Relaxed structures: Ir8Pd

Films of Ir8Pd with (001) faces were cut to different thicknesses. Each has the bulk's composition, and bare surfaces. The in-plane lattice was held at the bulk's, and all atoms relaxed.

Ir8Pd (I4/mmm), relaxed in PBEsol (VASP):
{"group": "I4/mmm", "cell": {"a": 8.144, "c": 3.834}, "sites": [["Ir", "8h", 0.1699, 0.1699, 0.5], ["Ir", "8i", 0, 0.3355, 0], ["Pd", "2a", 0, 0, 0]]}

The (001) surface of Ir8Pd (I4/mmm), 3.8 Å film, relaxed in r2SCAN (VASP):
18
Lattice="8.189 0 0 0 8.189 0 0 0 14.9159" pbc="T T F"
Pd 4.095 4.095 6.267
Ir 4.095 1.317 6.587
Ir 1.317 4.095 6.587
Ir 6.872 4.095 6.587
Ir 4.095 6.872 6.587
Ir 1.319 1.319 6.659
Ir 6.87 1.319 6.659
Ir 1.319 6.87 6.659
Ir 6.87 6.87 6.659
Ir 2.777 0 8.329
Ir 5.412 0 8.329
Ir 0 2.777 8.329
Ir 2.775 2.775 8.257
Ir 5.414 2.775 8.257
Ir 0 5.412 8.329
Ir 2.775 5.414 8.257
Ir 5.414 5.414 8.257
Pd 0 0 8.649

The (001) surface of Ir8Pd (I4/mmm), 3.8 Å film, relaxed in PBEsol (VASP):
18
Lattice="8.1437 0 0 0 8.1437 0 0 0 14.9159" pbc="T T F"
Pd 4.072 4.072 6.321
Ir 4.072 1.313 6.585
Ir 1.313 4.072 6.585
Ir 6.831 4.072 6.585
Ir 4.072 6.831 6.585
Ir 1.317 1.317 6.654
Ir 6.827 1.317 6.654
Ir 1.317 6.827 6.654
Ir 6.827 6.827 6.654
Ir 2.759 0 8.331
Ir 5.384 0 8.331
Ir 0 2.759 8.331
Ir 2.755 2.755 8.262
Ir 5.389 2.755 8.262
Ir 0 5.384 8.331
Ir 2.755 5.389 8.262
Ir 5.389 5.389 8.262
Pd 0 0 8.594

The (001) surface of Ir8Pd (I4/mmm), 5.7 Å film, relaxed in r2SCAN (VASP):
27
Lattice="8.189 0 0 0 8.189 0 0 0 16.8317" pbc="T T F"
Pd 4.095 4.095 6.428
Ir 4.095 1.322 6.585
Ir 1.368 1.368 6.601
Ir 6.821 1.368 6.601
Ir 1.322 4.095 6.585
Ir 6.867 4.095 6.585
Ir 1.368 6.821 6.601
Ir 6.821 6.821 6.601
Ir 4.095 6.867 6.585
Pd 0 0 8.416
Ir 2.74 0 8.416
Ir 5.449 0 8.416
Ir 0 2.74 8.416
Ir 2.754 2.754 8.416
Ir 5.435 2.754 8.416
Ir 0 5.449 8.416
Ir 2.754 5.435 8.416
Ir 5.435 5.435 8.416
Ir 4.095 1.322 10.246
Ir 1.368 1.368 10.231
Ir 6.821 1.368 10.231
Ir 1.322 4.095 10.246
Ir 6.867 4.095 10.246
Ir 1.368 6.821 10.231
Ir 6.821 6.821 10.231
Ir 4.095 6.867 10.246
Pd 4.095 4.095 10.404

The (001) surface of Ir8Pd (I4/mmm), 5.7 Å film, relaxed in PBEsol (VASP):
27
Lattice="8.1437 0 0 0 8.1437 0 0 0 16.8317" pbc="T T F"
Pd 4.072 4.072 6.459
Ir 4.072 1.319 6.589
Ir 1.359 1.359 6.605
Ir 6.785 1.359 6.605
Ir 1.319 4.072 6.589
Ir 6.824 4.072 6.589
Ir 1.359 6.785 6.605
Ir 4.072 6.824 6.589
Ir 6.785 6.785 6.605
Pd 0 0 8.416
Ir 2.727 0 8.416
Ir 5.417 0 8.416
Ir 0 2.727 8.416
Ir 2.732 2.732 8.416
Ir 5.412 2.732 8.416
Ir 0 5.417 8.416
Ir 2.732 5.412 8.416
Ir 5.412 5.412 8.416
Ir 4.072 1.319 10.243
Ir 1.359 1.359 10.227
Ir 6.785 1.359 10.227
Ir 1.319 4.072 10.243
Ir 6.824 4.072 10.243
Ir 1.359 6.785 10.227
Ir 4.072 6.824 10.243
Ir 6.785 6.785 10.227
Pd 4.072 4.072 10.373

The (001) surface of Ir8Pd (I4/mmm), 7.7 Å film, relaxed in r2SCAN (VASP):
36
Lattice="8.189 0 0 0 8.189 0 0 0 18.7476" pbc="T T F"
Pd 4.095 4.095 6.443
Ir 1.346 1.346 6.585
Ir 4.095 1.334 6.566
Ir 6.844 1.346 6.585
Ir 1.334 4.095 6.566
Ir 6.855 4.095 6.566
Ir 1.346 6.844 6.585
Ir 6.844 6.844 6.585
Ir 4.095 6.855 6.566
Ir 2.759 0 8.388
Ir 5.43 0 8.388
Ir 2.707 2.707 8.378
Ir 5.482 2.707 8.378
Ir 0 2.759 8.388
Ir 0 5.43 8.388
Ir 2.707 5.482 8.378
Ir 5.482 5.482 8.378
Pd 0 0 8.493
Pd 4.095 4.095 10.255
Ir 4.095 1.335 10.36
Ir 1.387 1.387 10.37
Ir 6.802 1.387 10.37
Ir 1.335 4.095 10.36
Ir 6.854 4.095 10.36
Ir 1.387 6.802 10.37
Ir 6.802 6.802 10.37
Ir 4.095 6.854 10.36
Ir 2.76 0 12.182
Ir 5.429 0 12.182
Ir 2.749 2.749 12.163
Ir 5.44 2.749 12.163
Ir 0 2.76 12.182
Ir 0 5.429 12.182
Ir 2.749 5.44 12.163
Ir 5.44 5.44 12.163
Pd 0 0 12.305

The (001) surface of Ir8Pd (I4/mmm), 7.7 Å film, relaxed in PBEsol (VASP):
36
Lattice="8.1437 0 0 0 8.1437 0 0 0 18.7476" pbc="T T F"
Pd 4.072 4.072 6.476
Ir 1.341 1.341 6.595
Ir 4.072 1.329 6.577
Ir 6.803 1.341 6.595
Ir 1.329 4.072 6.577
Ir 6.815 4.072 6.577
Ir 1.341 6.803 6.595
Ir 4.072 6.815 6.577
Ir 6.803 6.803 6.595
Ir 2.741 0 8.397
Ir 5.403 0 8.397
Ir 0 2.741 8.397
Ir 2.694 2.694 8.387
Ir 5.45 2.694 8.387
Ir 0 5.403 8.397
Ir 2.694 5.45 8.387
Ir 5.45 5.45 8.387
Pd 0 0 8.484
Pd 4.072 4.072 10.264
Ir 4.072 1.331 10.35
Ir 1.378 1.378 10.36
Ir 6.766 1.378 10.36
Ir 1.331 4.072 10.35
Ir 6.813 4.072 10.35
Ir 1.378 6.766 10.36
Ir 4.072 6.813 10.35
Ir 6.766 6.766 10.36
Ir 2.743 0 12.171
Ir 5.401 0 12.171
Ir 0 2.743 12.171
Ir 2.731 2.731 12.153
Ir 5.413 2.731 12.153
Ir 0 5.401 12.171
Ir 2.731 5.413 12.153
Ir 5.413 5.413 12.153
Pd 0 0 12.272
